Relaxed structures from a DFT study of the etch step (*O)2SiF2 + ClF3(g) → (*O)SiF3 + *OClF2 (ClF3 breaking the Si-O back bond; once the site has reacted with 1 HF) on α-cristobalite SiO2(101) with 4.9 F per nm²

They can include metastable forms, forms that only their symmetry keeps from distorting, and reference structures, such as a clean host or a free molecule. Many lattices were held, and may come from another functional. Learned potentials proposed many of the starting structures, and made any amorphous part.

A slab (1 Cl, 12 F, 9 H, 56 O and 32 Si atoms), relaxed in r2SCAN+rVV10 with the first 40 atoms held:
110
Lattice="12.8567 0 0 -2.0524 12.6918 0 0 0 25" pbc="T T F"
H 7.08 2.814 6
H 3.353 5.987 6
H -0.375 9.16 6
H 8.755 12.333 6
H 1.73 0.184 6.474
H 10.859 3.357 6.474
H 7.132 6.53 6.474
H 3.405 9.703 6.474
O 5.86 1.102 7.332
O 2.133 4.275 7.332
O 11.262 7.448 7.332
O 7.535 10.621 7.332
Si 6.589 2.542 7.355
Si 2.862 5.715 7.355
Si -0.866 8.888 7.355
Si 8.264 12.061 7.355
Si 2.254 0.295 7.843
O 9.267 0.518 7.774
Si 11.383 3.467 7.843
O 5.539 3.691 7.774
Si 7.656 6.64 7.843
O 1.812 6.864 7.774
Si 3.929 9.813 7.843
O 10.941 10.037 7.774
O 0 2.816 7.898
O 9.129 5.989 7.898
O 5.402 9.162 7.898
O 1.675 12.335 7.898
Si 5.232 0.017 8.345
O 2.383 1.84 8.29
Si 1.505 3.19 8.345
O 11.512 5.013 8.29
Si 10.634 6.363 8.345
O 7.785 8.186 8.29
Si 6.907 9.536 8.345
O 4.058 11.358 8.29
O 7.806 2.577 8.414
O 4.078 5.75 8.414
O 0.351 8.923 8.414
O 9.481 12.096 8.414
Si 5.378 4.892 8.846
Si 1.65 8.067 8.843
Si 10.781 11.239 8.843
Si 9.102 1.716 8.85
O 10.408 2.671 8.867
O 6.682 5.846 8.867
O 2.955 9.02 8.868
O -0.772 12.194 8.867
O 5.264 0.661 9.824
O 1.528 3.804 9.84
O 10.667 7 9.83
O 6.921 10.171 9.833
O 8.897 1.126 10.343
O 5.182 4.3 10.335
O 1.447 7.478 10.33
O 10.588 10.645 10.328
Si 4.716 0.399 11.312
O 0.19 2.079 11.296
Si 0.943 3.51 11.315
O 9.324 5.304 11.285
Si 10.102 6.722 11.315
O 5.836 8.277 11.285
Si 6.407 9.8 11.316
O 2.066 11.598 11.387
O 3.55 1.466 11.662
O -0.099 4.672 11.719
O 9.052 7.865 11.739
O 5.212 10.818 11.72
Si 9.507 1.317 11.824
Si 5.77 4.375 11.84
O 3.563 6.963 11.835
Si 2.078 7.599 11.813
O -0.138 10.187 11.84
Si -1.637 10.789 11.811
O 10.945 0.599 11.944
O 7.255 3.734 11.899
O 9.703 2.88 12.184
Si 12.468 0.975 12.322
Si 8.759 4.179 12.286
Si 5.077 7.277 12.291
O 2.217 9.14 12.281
Si 1.361 10.501 12.328
O -1.541 12.34 12.252
O 5.909 0.65 12.355
O 2.144 3.539 12.397
O 5.892 5.897 12.361
O 11.323 6.74 12.373
O 7.632 9.948 12.366
H 4.841 10.671 12.599
Si 3.439 2.654 12.757
O 4.771 3.551 12.792
Si -0.23 5.885 12.778
O 1.098 6.796 12.808
Si 8.927 9.086 12.792
O 10.286 9.94 12.801
O 8.519 0.644 12.915
Si 7.019 0.623 13.494
F 5.059 7.959 13.715
F 12.534 1.59 13.771
F 8.799 4.742 13.754
F 1.364 11.048 13.804
F 3.255 2.028 14.184
F -0.433 5.306 14.222
F 8.7 8.519 14.237
F 4.813 11.983 14.325
F 6.784 1.85 14.436
F 9.335 11.693 14.6
Cl 8.046 12.649 15.254
F 8.871 0.897 15.997
F 8.809 12.607 16.669

A slab (1 Cl, 12 F, 9 H, 56 O and 32 Si atoms), relaxed in r2SCAN+rVV10 with the first 40 atoms held:
110
Lattice="12.8567 0 0 -2.0524 12.6918 0 0 0 25" pbc="T T F"
H 7.08 2.814 6
H 3.353 5.987 6
H -0.375 9.16 6
H 8.755 12.333 6
H 1.73 0.184 6.474
H 10.859 3.357 6.474
H 7.132 6.53 6.474
H 3.405 9.703 6.474
O 5.86 1.102 7.332
O 2.133 4.275 7.332
O 11.262 7.448 7.332
O 7.535 10.621 7.332
Si 6.589 2.542 7.355
Si 2.862 5.715 7.355
Si -0.866 8.888 7.355
Si 8.264 12.061 7.355
Si 2.254 0.295 7.843
O 9.267 0.518 7.774
Si 11.383 3.467 7.843
O 5.539 3.691 7.774
Si 7.656 6.64 7.843
O 1.812 6.864 7.774
Si 3.929 9.813 7.843
O 10.941 10.037 7.774
O 0 2.816 7.898
O 9.129 5.989 7.898
O 5.402 9.162 7.898
O 1.675 12.335 7.898
Si 5.232 0.017 8.345
O 2.383 1.84 8.29
Si 1.505 3.19 8.345
O 11.512 5.013 8.29
Si 10.634 6.363 8.345
O 7.785 8.186 8.29
Si 6.907 9.536 8.345
O 4.058 11.358 8.29
O 7.806 2.577 8.414
O 4.078 5.75 8.414
O 0.351 8.923 8.414
O 9.481 12.096 8.414
Si 5.376 4.891 8.848
Si 1.65 8.066 8.849
Si 10.778 11.239 8.837
Si 9.099 1.711 8.858
O 10.405 2.669 8.868
O 6.68 5.848 8.867
O 2.957 9.023 8.872
O -0.775 12.192 8.868
O 5.253 0.677 9.811
O 1.552 3.836 9.825
O 10.671 7.001 9.831
O 6.959 10.166 9.83
O 5.171 4.306 10.337
O 1.46 7.492 10.345
O 10.556 10.631 10.313
O 8.903 1.1 10.351
O 0.177 2.133 11.229
Si 0.977 3.539 11.302
O 9.331 5.342 11.327
Si 10.123 6.748 11.326
Si 6.46 9.885 11.336
Si 4.863 0.426 11.357
O 5.749 8.434 11.371
O 2.159 11.628 11.432
O -0.047 4.71 11.726
O 9.108 7.93 11.747
O -0.101 10.227 11.703
H 4.428 10.705 11.677
Si 9.491 1.314 11.839
O 3.718 1.487 11.787
Si 5.774 4.442 11.833
Si 2.079 7.642 11.834
Si -1.598 10.821 11.756
O 5.344 11.007 11.757
O 7.249 3.791 11.891
O 3.564 7.007 11.873
O 10.961 0.643 11.981
O -1.505 12.384 12.146
O 6.185 0.615 12.233
O 9.674 2.885 12.164
Si 12.507 1.016 12.26
Si 8.751 4.195 12.295
O 5.938 5.989 12.271
Si 5.07 7.335 12.339
O 2.218 9.187 12.287
O 7.706 10.039 12.342
Si 1.36 10.552 12.326
O 2.174 3.51 12.378
O 11.348 6.764 12.378
Si 3.502 2.707 12.819
O 4.775 3.691 12.842
Si -0.205 5.911 12.791
O 1.106 6.843 12.837
Si 8.986 9.158 12.785
O 10.332 10.042 12.825
O 8.549 0.62 12.988
Si 4.911 12.528 13.484
F -0.17 1.586 13.717
F 3.743 11.415 13.71
F 8.807 4.718 13.779
F 5.079 7.9 13.806
F 1.114 11.06 13.79
F -0.422 5.32 14.227
F 8.739 8.617 14.237
F 3.287 2.159 14.271
F 5.97 11.463 14.304
F 6.711 0.841 14.699
Cl 9.536 0.259 14.815
F 10.312 1.689 14.798
F 8.153 12.479 16.258

A slab (1 Cl, 12 F, 9 H, 56 O and 32 Si atoms), relaxed in r2SCAN+rVV10 with the first 40 atoms held:
110
Lattice="12.8567 0 0 -2.0524 12.6918 0 0 0 25" pbc="T T F"
H 7.08 2.814 6
H 3.353 5.987 6
H -0.375 9.16 6
H 8.755 12.333 6
H 1.73 0.184 6.474
H 10.859 3.357 6.474
H 7.132 6.53 6.474
H 3.405 9.703 6.474
O 5.86 1.102 7.332
O 2.133 4.275 7.332
O 11.262 7.448 7.332
O 7.535 10.621 7.332
Si 6.589 2.542 7.355
Si 2.862 5.715 7.355
Si -0.866 8.888 7.355
Si 8.264 12.061 7.355
Si 2.254 0.295 7.843
O 9.267 0.518 7.774
Si 11.383 3.467 7.843
O 5.539 3.691 7.774
Si 7.656 6.64 7.843
O 1.812 6.864 7.774
Si 3.929 9.813 7.843
O 10.941 10.037 7.774
O 0 2.816 7.898
O 9.129 5.989 7.898
O 5.402 9.162 7.898
O 1.675 12.335 7.898
Si 5.232 0.017 8.345
O 2.383 1.84 8.29
Si 1.505 3.19 8.345
O 11.512 5.013 8.29
Si 10.634 6.363 8.345
O 7.785 8.186 8.29
Si 6.907 9.536 8.345
O 4.058 11.358 8.29
O 7.806 2.577 8.414
O 4.078 5.75 8.414
O 0.351 8.923 8.414
O 9.481 12.096 8.414
Si 5.377 4.891 8.849
Si 1.651 8.067 8.849
Si 10.778 11.239 8.838
Si 9.097 1.711 8.855
O 10.404 2.667 8.868
O 6.681 5.847 8.867
O 2.957 9.023 8.871
O -0.775 12.193 8.868
O 5.255 0.678 9.811
O 1.544 3.827 9.829
O 10.676 7.004 9.828
O 6.959 10.169 9.828
O 8.888 1.091 10.343
O 5.175 4.309 10.34
O 1.463 7.5 10.348
O 10.559 10.639 10.317
O 0.144 2.172 11.28
Si 0.964 3.567 11.31
O 9.291 5.401 11.342
Si 10.114 6.787 11.323
Si 6.445 9.91 11.332
Si 4.854 0.454 11.358
O 5.739 8.458 11.387
O 2.137 11.665 11.455
O -0.044 4.761 11.705
O 9.115 7.99 11.713
O -0.111 10.249 11.728
O 5.328 11.034 11.729
Si 9.482 1.35 11.818
O 3.714 1.531 11.765
Si 5.772 4.458 11.837
Si 2.077 7.667 11.839
H 4.419 10.701 11.755
Si -1.607 10.846 11.764
O 7.246 3.804 11.91
O 3.558 7.025 11.893
O 10.936 0.651 11.982
O 9.695 2.93 12.074
O -1.516 12.413 12.139
O 6.169 0.654 12.245
Si 12.478 1.029 12.282
Si 8.753 4.217 12.284
O 5.939 6.008 12.263
Si 5.068 7.351 12.349
O 2.222 9.216 12.276
O 7.69 10.075 12.34
Si 1.353 10.574 12.341
O 2.161 3.541 12.387
O 11.333 6.795 12.383
Si 3.493 2.735 12.814
O 4.764 3.722 12.849
Si -0.213 5.947 12.785
O 1.092 6.885 12.846
Si 8.973 9.196 12.774
O 10.314 10.087 12.838
O 8.521 0.743 13.004
Si 4.893 12.595 13.511
F 3.746 11.459 13.728
F -0.24 1.555 13.761
F 8.846 4.678 13.787
F 5.085 7.901 13.822
F 1.121 11.06 13.814
F -0.428 5.332 14.212
F 8.723 8.62 14.211
F 3.279 2.167 14.258
F 5.984 11.561 14.288
F 6.672 0.907 14.721
F 10.164 1.955 14.728
Cl 9.521 0.47 14.81
F 10.257 0.14 16.263

A slab (1 Cl, 12 F, 9 H, 56 O and 32 Si atoms), relaxed in r2SCAN+rVV10 with the first 40 atoms held:
110
Lattice="12.8567 0 0 -2.0524 12.6918 0 0 0 25" pbc="T T F"
H 7.08 2.814 6
H 3.353 5.987 6
H -0.375 9.16 6
H 8.755 12.333 6
H 1.73 0.184 6.474
H 10.859 3.357 6.474
H 7.132 6.53 6.474
H 3.405 9.703 6.474
O 5.86 1.102 7.332
O 2.133 4.275 7.332
O 11.262 7.448 7.332
O 7.535 10.621 7.332
Si 6.589 2.542 7.355
Si 2.862 5.715 7.355
Si -0.866 8.888 7.355
Si 8.264 12.061 7.355
Si 2.254 0.295 7.843
O 9.267 0.518 7.774
Si 11.383 3.467 7.843
O 5.539 3.691 7.774
Si 7.656 6.64 7.843
O 1.812 6.864 7.774
Si 3.929 9.813 7.843
O 10.941 10.037 7.774
O 0 2.816 7.898
O 9.129 5.989 7.898
O 5.402 9.162 7.898
O 1.675 12.335 7.898
Si 5.232 0.017 8.345
O 2.383 1.84 8.29
Si 1.505 3.19 8.345
O 11.512 5.013 8.29
Si 10.634 6.363 8.345
O 7.785 8.186 8.29
Si 6.907 9.536 8.345
O 4.058 11.358 8.29
O 7.806 2.577 8.414
O 4.078 5.75 8.414
O 0.351 8.923 8.414
O 9.481 12.096 8.414
Si 9.101 1.719 8.841
Si 5.376 4.891 8.85
Si 1.65 8.064 8.844
Si 10.78 11.238 8.845
O 10.408 2.672 8.87
O 6.683 5.842 8.868
O 2.953 9.021 8.866
O -0.775 12.198 8.867
O 1.499 3.882 9.796
O 10.672 6.984 9.835
O 6.978 10.147 9.836
O 5.259 0.636 9.853
O 8.875 1.127 10.326
O 5.175 4.295 10.339
O 1.454 7.458 10.325
O 10.6 10.64 10.332
Si 4.653 0.427 11.336
Si 1.035 3.657 11.317
Si 10.123 6.717 11.328
O 5.73 8.36 11.282
Si 6.364 9.849 11.304
O 0.463 2.157 11.443
O 9.427 5.26 11.357
O 1.871 11.681 11.364
O 11.141 0.711 11.627
Si 9.626 1.254 11.746
O 3.576 1.591 11.682
O -0.075 4.742 11.746
O 9.054 7.868 11.705
O 5.199 10.885 11.679
O 7.299 3.775 11.831
Si 5.82 4.412 11.821
Si 2.085 7.633 11.806
Si -1.647 10.783 11.824
O 3.551 6.964 11.872
O -0.185 10.107 11.918
H 5.493 11.753 11.997
O 9.68 2.787 12.248
O 2.239 9.193 12.188
O -1.471 12.336 12.242
Si 12.585 1.004 12.277
O 2.329 3.859 12.255
Si 8.793 4.127 12.314
O 5.928 5.951 12.288
Si 5.064 7.307 12.3
Si 1.326 10.507 12.319
O 11.335 6.813 12.39
O 7.591 9.937 12.383
O 5.827 0.531 12.458
Si 3.467 2.827 12.728
O 8.808 0.277 12.774
O 4.887 3.577 12.842
Si -0.219 5.96 12.805
O 1.094 6.887 12.835
Si 8.9 9.066 12.775
O 10.192 10.025 12.818
F 12.409 1.469 13.771
F 8.793 4.671 13.789
F 5.095 7.913 13.752
F 1.385 11.024 13.805
Si 6.178 0.59 14.025
Cl 7.721 12.084 14.044
F 3.033 2.303 14.138
F -0.426 5.375 14.244
F 8.692 8.459 14.204
F 7.06 1.847 14.333
F 4.862 11.977 14.482
F 4.884 0.687 14.894
F 9.736 0.728 14.966
F 8.606 11.304 15.296

A slab (1 Cl, 12 F, 9 H, 56 O and 32 Si atoms), relaxed in r2SCAN+rVV10 with the first 40 atoms held:
110
Lattice="12.8567 0 0 -2.0524 12.6918 0 0 0 25" pbc="T T F"
H 7.08 2.814 6
H 3.353 5.987 6
H -0.375 9.16 6
H 8.755 12.333 6
H 1.73 0.184 6.474
H 10.859 3.357 6.474
H 7.132 6.53 6.474
H 3.405 9.703 6.474
O 5.86 1.102 7.332
O 2.133 4.275 7.332
O 11.262 7.448 7.332
O 7.535 10.621 7.332
Si 6.589 2.542 7.355
Si 2.862 5.715 7.355
Si -0.866 8.888 7.355
Si 8.264 12.061 7.355
Si 2.254 0.295 7.843
O 9.267 0.518 7.774
Si 11.383 3.467 7.843
O 5.539 3.691 7.774
Si 7.656 6.64 7.843
O 1.812 6.864 7.774
Si 3.929 9.813 7.843
O 10.941 10.037 7.774
O 0 2.816 7.898
O 9.129 5.989 7.898
O 5.402 9.162 7.898
O 1.675 12.335 7.898
Si 5.232 0.017 8.345
O 2.383 1.84 8.29
Si 1.505 3.19 8.345
O 11.512 5.013 8.29
Si 10.634 6.363 8.345
O 7.785 8.186 8.29
Si 6.907 9.536 8.345
O 4.058 11.358 8.29
O 7.806 2.577 8.414
O 4.078 5.75 8.414
O 0.351 8.923 8.414
O 9.481 12.096 8.414
Si 9.104 1.716 8.846
Si 5.379 4.893 8.847
Si 1.65 8.067 8.843
Si 10.78 11.239 8.846
O 10.406 2.676 8.865
O 6.683 5.845 8.867
O 2.956 9.018 8.869
O -0.772 12.193 8.868
O 5.261 0.646 9.834
O 1.53 3.817 9.834
O 10.659 6.985 9.837
O 6.914 10.175 9.83
O 8.912 1.105 10.323
O 5.185 4.305 10.339
O 1.435 7.485 10.331
O 10.587 10.653 10.336
O 5.811 8.263 11.242
Si 4.668 0.409 11.311
O 0.137 2.136 11.283
Si 0.92 3.549 11.302
Si 10.083 6.763 11.327
Si 6.351 9.8 11.294
O 9.267 5.366 11.357
O 1.964 11.627 11.378
O 3.519 1.512 11.617
O -0.109 4.732 11.681
O 9.08 7.961 11.708
O 5.124 10.789 11.663
Si 9.487 1.308 11.819
Si 2.054 7.629 11.817
Si -1.681 10.842 11.832
Si 5.745 4.389 11.854
O 3.534 6.985 11.851
O -0.208 10.185 11.929
O 10.932 0.608 11.972
O 7.229 3.749 11.95
O 9.685 2.889 12.118
O -1.538 12.402 12.225
Si 12.448 1.023 12.317
Si 8.744 4.175 12.3
Si 5.056 7.294 12.281
O 2.18 9.174 12.269
Si 1.309 10.524 12.348
O 5.817 0.639 12.408
O 2.108 3.565 12.398
O 5.862 5.911 12.373
O 11.299 6.775 12.391
O 7.54 9.951 12.382
H 4.775 10.671 12.556
Si 3.403 2.671 12.74
O 8.447 0.624 12.827
O 4.734 3.57 12.798
Si -0.247 5.917 12.768
O 1.072 6.836 12.82
Si 8.873 9.145 12.788
O 10.164 10.105 12.845
Si 6.997 0.554 13.481
F 5.061 8.007 13.69
F 12.556 1.624 13.769
F 8.841 4.655 13.805
F 1.359 11.077 13.822
F 3.214 2.018 14.155
F -0.456 5.294 14.195
F 8.681 8.527 14.218
F 4.809 11.876 14.254
F 6.811 1.717 14.516
F 9.839 1.832 14.891
Cl 10.45 3.187 15.806
F 11.346 2.131 16.626
F 11.105 4.422 16.778

A slab (1 Cl, 12 F, 9 H, 56 O and 32 Si atoms), relaxed in r2SCAN+rVV10 with the first 40 atoms held:
110
Lattice="12.8567 0 0 -2.0524 12.6918 0 0 0 25" pbc="T T F"
H 7.08 2.814 6
H 3.353 5.987 6
H -0.375 9.16 6
H 8.755 12.333 6
H 1.73 0.184 6.474
H 10.859 3.357 6.474
H 7.132 6.53 6.474
H 3.405 9.703 6.474
O 5.86 1.102 7.332
O 2.133 4.275 7.332
O 11.262 7.448 7.332
O 7.535 10.621 7.332
Si 6.589 2.542 7.355
Si 2.862 5.715 7.355
Si -0.866 8.888 7.355
Si 8.264 12.061 7.355
Si 2.254 0.295 7.843
O 9.267 0.518 7.774
Si 11.383 3.467 7.843
O 5.539 3.691 7.774
Si 7.656 6.64 7.843
O 1.812 6.864 7.774
Si 3.929 9.813 7.843
O 10.941 10.037 7.774
O 0 2.816 7.898
O 9.129 5.989 7.898
O 5.402 9.162 7.898
O 1.675 12.335 7.898
Si 5.232 0.017 8.345
O 2.383 1.84 8.29
Si 1.505 3.19 8.345
O 11.512 5.013 8.29
Si 10.634 6.363 8.345
O 7.785 8.186 8.29
Si 6.907 9.536 8.345
O 4.058 11.358 8.29
O 7.806 2.577 8.414
O 4.078 5.75 8.414
O 0.351 8.923 8.414
O 9.481 12.096 8.414
Si 9.101 1.717 8.845
Si 5.379 4.892 8.847
Si 1.65 8.067 8.843
Si 10.78 11.239 8.845
O 10.408 2.671 8.867
O 6.683 5.845 8.867
O 2.955 9.019 8.868
O -0.772 12.194 8.868
O 5.274 0.649 9.832
O 1.529 3.805 9.84
O 10.662 6.996 9.834
O 6.923 10.178 9.828
O 8.876 1.124 10.327
O 5.185 4.299 10.337
O 1.447 7.478 10.331
O 10.588 10.646 10.332
O 5.849 8.253 11.245
Si 4.72 0.396 11.32
O 0.222 2.093 11.337
Si 0.966 3.527 11.325
O 9.354 5.297 11.318
Si 10.114 6.725 11.328
Si 6.397 9.787 11.301
O 2.041 11.605 11.39
O 3.563 1.48 11.656
O -0.079 4.685 11.729
O 5.176 10.776 11.696
O 10.961 0.594 11.844
Si 9.506 1.287 11.802
Si 5.785 4.373 11.838
O 3.57 6.968 11.824
Si 2.086 7.607 11.811
O 9.069 7.869 11.76
Si -1.647 10.79 11.819
O 7.271 3.736 11.889
O -0.153 10.176 11.858
O 9.706 2.849 12.186
Si 12.454 0.965 12.301
Si 8.777 4.157 12.294
Si 5.088 7.275 12.271
O 2.218 9.149 12.275
Si 1.349 10.501 12.331
O -1.538 12.341 12.263
O 5.895 0.632 12.392
O 2.179 3.569 12.392
O 5.898 5.894 12.361
O 11.346 6.758 12.374
O 7.609 9.931 12.36
H 4.816 10.623 12.579
Si 3.459 2.662 12.755
O 4.802 3.543 12.802
Si -0.213 5.899 12.786
O 1.116 6.807 12.818
Si 8.912 9.096 12.804
O 10.257 9.977 12.822
O 8.525 0.588 12.863
Si 7.055 0.511 13.48
F 5.077 7.98 13.684
F 12.454 1.536 13.78
F 8.81 4.696 13.772
F 1.35 11.046 13.809
F 3.254 2.033 14.179
F -0.422 5.321 14.229
F 4.84 11.833 14.248
F 8.693 8.533 14.253
F 8.737 11.877 14.408
F 6.881 1.66 14.535
Cl 11.265 0.023 15.867
F 8.406 11.585 16.683
F 11.658 0.756 17.352

A slab (1 Cl, 12 F, 9 H, 56 O and 32 Si atoms), relaxed in r2SCAN+rVV10 with the first 40 atoms held:
110
Lattice="12.8567 0 0 -2.0524 12.6918 0 0 0 25" pbc="T T F"
H 7.08 2.814 6
H 3.353 5.987 6
H -0.375 9.16 6
H 8.755 12.333 6
H 1.73 0.184 6.474
H 10.859 3.357 6.474
H 7.132 6.53 6.474
H 3.405 9.703 6.474
O 5.86 1.102 7.332
O 2.133 4.275 7.332
O 11.262 7.448 7.332
O 7.535 10.621 7.332
Si 6.589 2.542 7.355
Si 2.862 5.715 7.355
Si -0.866 8.888 7.355
Si 8.264 12.061 7.355
Si 2.254 0.295 7.843
O 9.267 0.518 7.774
Si 11.383 3.467 7.843
O 5.539 3.691 7.774
Si 7.656 6.64 7.843
O 1.812 6.864 7.774
Si 3.929 9.813 7.843
O 10.941 10.037 7.774
O 0 2.816 7.898
O 9.129 5.989 7.898
O 5.402 9.162 7.898
O 1.675 12.335 7.898
Si 5.232 0.017 8.345
O 2.383 1.84 8.29
Si 1.505 3.19 8.345
O 11.512 5.013 8.29
Si 10.634 6.363 8.345
O 7.785 8.186 8.29
Si 6.907 9.536 8.345
O 4.058 11.358 8.29
O 7.806 2.577 8.414
O 4.078 5.75 8.414
O 0.351 8.923 8.414
O 9.481 12.096 8.414
Si 9.102 1.717 8.849
Si 5.378 4.894 8.845
Si 1.65 8.066 8.846
Si 10.781 11.239 8.846
O 10.407 2.669 8.87
O 6.681 5.847 8.866
O 2.953 9.021 8.865
O -0.772 12.195 8.865
O 5.286 0.631 9.841
O 1.519 3.825 9.831
O 10.646 7.009 9.827
O 6.982 10.146 9.83
O 8.876 1.109 10.338
O 5.174 4.301 10.329
O 1.444 7.481 10.332
O 10.59 10.659 10.335
H 5.373 11.904 10.949
Si 4.664 0.481 11.326
O 0.096 2.194 11.298
Si 0.893 3.603 11.302
O 9.214 5.413 11.313
Si 10.03 6.81 11.306
Si 6.326 9.954 11.297
O 5.579 8.523 11.382
O 1.905 11.73 11.423
O 5.223 11.123 11.495
O 3.568 1.647 11.583
O -0.12 4.807 11.654
O 9.019 8.012 11.668
Si 9.451 1.374 11.837
Si 5.727 4.49 11.838
Si 2.014 7.675 11.835
Si -1.697 10.87 11.837
O 10.892 0.667 11.991
O 7.192 3.816 11.968
O 3.477 7.003 11.952
O -0.219 10.237 11.96
O 9.645 2.954 12.112
O 5.884 6.048 12.225
O 2.168 9.234 12.219
O -1.58 12.441 12.203
Si 12.42 1.065 12.317
Si 8.709 4.25 12.302
O 5.836 0.699 12.398
O 2.07 3.617 12.408
O 11.228 6.81 12.39
Si 4.991 7.382 12.35
O 7.512 10.036 12.393
Si 1.301 10.579 12.371
Si 3.406 2.778 12.733
O 4.687 3.748 12.815
Si -0.302 5.974 12.76
O 0.986 6.935 12.83
Si 8.833 9.188 12.768
O 10.145 10.113 12.825
O 8.433 0.723 12.893
Si 6.961 0.66 13.539
F 12.516 1.661 13.775
F 8.825 4.759 13.784
F 5.05 7.901 13.833
F 1.363 11.079 13.86
F 3.246 2.078 14.128
F -0.495 5.326 14.176
F 8.629 8.549 14.186
F 6.736 1.918 14.449
F 4.763 12.056 14.401
F 9.803 11.859 15.072
F 7.545 11.41 15.182
Cl 10.441 0.061 15.472
F 8.948 0.837 15.835

A slab (1 Cl, 12 F, 9 H, 56 O and 32 Si atoms), relaxed in r2SCAN+rVV10 with the first 40 atoms held:
110
Lattice="12.8567 0 0 -2.0524 12.6918 0 0 0 25" pbc="T T F"
H 7.08 2.814 6
H 3.353 5.987 6
H -0.375 9.16 6
H 8.755 12.333 6
H 1.73 0.184 6.474
H 10.859 3.357 6.474
H 7.132 6.53 6.474
H 3.405 9.703 6.474
O 5.86 1.102 7.332
O 2.133 4.275 7.332
O 11.262 7.448 7.332
O 7.535 10.621 7.332
Si 6.589 2.542 7.355
Si 2.862 5.715 7.355
Si -0.866 8.888 7.355
Si 8.264 12.061 7.355
Si 2.254 0.295 7.843
O 9.267 0.518 7.774
Si 11.383 3.467 7.843
O 5.539 3.691 7.774
Si 7.656 6.64 7.843
O 1.812 6.864 7.774
Si 3.929 9.813 7.843
O 10.941 10.037 7.774
O 0 2.816 7.898
O 9.129 5.989 7.898
O 5.402 9.162 7.898
O 1.675 12.335 7.898
Si 5.232 0.017 8.345
O 2.383 1.84 8.29
Si 1.505 3.19 8.345
O 11.512 5.013 8.29
Si 10.634 6.363 8.345
O 7.785 8.186 8.29
Si 6.907 9.536 8.345
O 4.058 11.358 8.29
O 7.806 2.577 8.414
O 4.078 5.75 8.414
O 0.351 8.923 8.414
O 9.481 12.096 8.414
Si 5.378 4.894 8.845
Si 1.651 8.066 8.846
Si 10.775 11.237 8.842
Si 9.097 1.71 8.855
O 10.406 2.666 8.869
O 6.684 5.844 8.867
O 2.952 9.025 8.867
O -0.772 12.19 8.869
O 1.558 3.856 9.816
O 10.658 6.989 9.836
O 6.99 10.182 9.813
O 5.226 0.628 9.861
O 8.861 1.111 10.342
O 5.182 4.299 10.332
O 1.462 7.475 10.334
O 10.55 10.639 10.319
O 5.798 8.341 11.24
Si 4.649 0.392 11.336
O 0.416 2.065 11.285
Si 1.014 3.561 11.303
O 9.39 5.257 11.326
Si 10.115 6.702 11.33
Si 6.396 9.853 11.275
O 1.917 11.649 11.48
O 11.103 0.657 11.638
O 5.239 10.917 11.551
O -0.097 4.652 11.716
Si 9.606 1.247 11.766
O 3.634 1.548 11.795
Si 5.811 4.44 11.817
Si 2.085 7.606 11.822
O 9.056 7.837 11.762
O -0.184 10.087 11.77
Si -1.654 10.752 11.791
O 7.272 3.757 11.864
O 3.577 6.99 11.854
Si 12.568 0.963 12.221
O 9.684 2.799 12.209
O -1.479 12.301 12.233
O 6.034 0.549 12.316
Si 8.78 4.125 12.297
O 5.964 5.974 12.277
Si 5.099 7.327 12.269
O 2.182 9.149 12.296
O 7.617 9.951 12.344
O 2.215 3.677 12.375
O 11.35 6.747 12.372
Si 1.266 10.465 12.372
H 4.721 10.87 12.377
Si 3.485 2.802 12.817
O 4.802 3.702 12.828
Si -0.216 5.874 12.775
O 1.117 6.773 12.805
Si 8.9 9.079 12.786
O 10.243 9.966 12.811
O 8.864 0.395 12.926
F 3.655 11.167 13.605
F 12.476 1.551 13.68
F 5.121 7.972 13.706
F 8.808 4.667 13.773
F 1.043 10.965 13.846
Cl 5.918 0.271 13.91
F -0.426 5.289 14.215
F 8.663 8.541 14.24
F 6.182 1.915 14.292
F 3.247 2.228 14.258
F 8.701 11.951 14.343
Si 7.202 12.416 14.329
F 6.286 11.181 14.618
F 9.042 0.756 15.487
